Relaxed surfaces of HfMnAs2 (P-3m1)

Miller indices refer to the conventional cell with roughly a = 3.7 Å, c = 6.3 Å. A slab's termination, or an adsorbate's site, needn't be the most stable one. Unless it was free, the lattice is the bulk crystal's, which may come from another functional.

A (10-10) slab (8 As, 4 Hf and 4 Mn atoms, net moment 17.2 μB), relaxed in r2SCAN:
16
Lattice="3.7548 0 0 0 6.2564 0 0 0 26.923" pbc="T T F"
As 0 4.594 7.497
Mn 1.877 3.154 8.639
Hf 1.877 6.079 8.674
As 0 1.591 9.549
As 1.877 4.616 10.819
Mn 0 3.1 11.814
Hf 0 0.002 11.879
As 1.877 1.639 12.907
As 0 4.617 14.016
Hf 1.877 6.254 15.044
Mn 1.877 3.156 15.109
As 0 1.641 16.104
As 1.877 4.665 17.374
Hf 0 0.178 18.249
Mn 0 3.102 18.284
As 1.877 1.663 19.426

A (01-12) slab (10 As, 5 Hf and 5 Mn atoms, net moment 22.4 μB), relaxed in r2SCAN:
20
Lattice="3.7548 0 0 0 9.0242 0 0 0 24.8676" pbc="T T F"
As 1.877 1.917 7.485
Hf 0 0.104 8.033
Mn 1.877 4.51 8.036
As 1.877 7.097 8.079
As 0 4.225 9.765
Mn 0 6.826 10.056
Hf 1.877 2.336 10.22
As 0 0.404 10.611
As 1.877 6.6 11.982
Mn 1.877 0.175 12.434
Hf 0 4.687 12.434
As 1.877 2.773 12.886
As 0 8.97 14.256
Hf 1.877 7.038 14.648
Mn 0 2.547 14.812
As 0 5.149 15.102
Hf 0 0.245 16.834
As 1.877 2.276 16.788
Mn 1.877 4.864 16.832
As 1.877 7.456 17.383

A (01-11) slab (16 As, 8 Hf and 8 Mn atoms, net moment 35.4 μB), relaxed in r2SCAN:
32
Lattice="7.2966 0 0 1.9322 7.2567 0 0 0 26.5411" pbc="T T F"
Mn 4.749 6.497 8.073
As 7.036 5.907 8.512
As 5.971 2.285 8.643
Hf 7.295 0.048 9.117
As 2.348 1.404 9.081
Hf 8.208 3.592 9.098
As 3.232 4.892 9.09
Mn 4.615 0.755 10.284
Mn 5.537 4.306 10.274
As 7.833 3.74 11.647
As 6.863 0.119 11.661
Hf 2.923 5.055 11.847
Hf 1.961 1.418 11.871
As 4.308 2.738 12.023
As 5.289 6.362 11.996
Mn 6.541 2.145 13.274
Mn 7.518 5.768 13.267
As 1.474 1.552 14.545
As 2.454 5.175 14.518
Hf 3.839 2.858 14.694
Hf 4.802 6.495 14.67
As 5.264 0.538 14.88
As 6.226 4.173 14.894
Mn 1.226 3.607 16.267
Mn 2.148 7.159 16.257
Hf 4.832 0.608 17.424
Hf 5.851 4.321 17.443
As 3.531 3.021 17.451
As 4.415 6.509 17.461
As 8.088 5.628 17.898
As 7.024 2.006 18.029
Mn 2.013 1.417 18.468

A (01-13) slab (24 As, 12 Hf and 12 Mn atoms, net moment 53.9 μB), relaxed in r2SCAN:
48
Lattice="7.5095 0 0 -1.8774 11.589 0 0 0 25.5327" pbc="T T F"
As 1.878 1.657 7.601
As 5.632 1.662 7.55
Mn 5.629 4.124 7.661
Hf 0.019 0.069 8.485
Hf 3.736 0.067 8.484
As -0.001 9.691 8.952
As 3.755 9.719 8.98
As 0.007 4.626 9.244
As 3.748 4.63 9.248
Mn -0.006 7.224 9.404
Mn 3.763 7.236 9.42
Hf 1.88 2.796 9.983
Hf 5.629 2.774 10.173
As 0.009 0.985 10.915
As 3.746 0.983 10.916
Mn 1.876 9.865 10.943
Mn 5.632 9.871 10.947
As 1.875 7.234 11.15
As 5.636 7.239 11.159
Hf 0 5.415 11.875
Hf 3.756 5.425 11.883
As 1.878 3.649 12.637
As 5.632 3.657 12.71
Mn 5.632 1.046 12.771
Mn 1.878 1.051 12.761
As 0 10.028 12.823
As 3.754 10.037 12.896
Hf 1.877 8.261 13.649
Hf 5.632 8.271 13.658
As -0.003 6.447 14.374
As 3.758 6.452 14.383
As -0.009 1.112 14.617
As 3.764 1.113 14.616
Mn 0 3.815 14.586
Mn 3.756 3.821 14.589
Hf 0.003 10.912 15.36
Hf 3.753 10.89 15.55
Mn 1.87 6.45 16.113
Mn 5.638 6.462 16.129
As 1.884 9.056 16.285
As 5.625 9.06 16.289
As 1.877 3.967 16.553
As 5.633 3.995 16.581
Hf -0.019 2.028 17.048
Hf 3.774 2.03 17.048
As 5.631 0.439 17.932
Mn 0.003 9.561 17.871
As 1.878 0.435 17.983
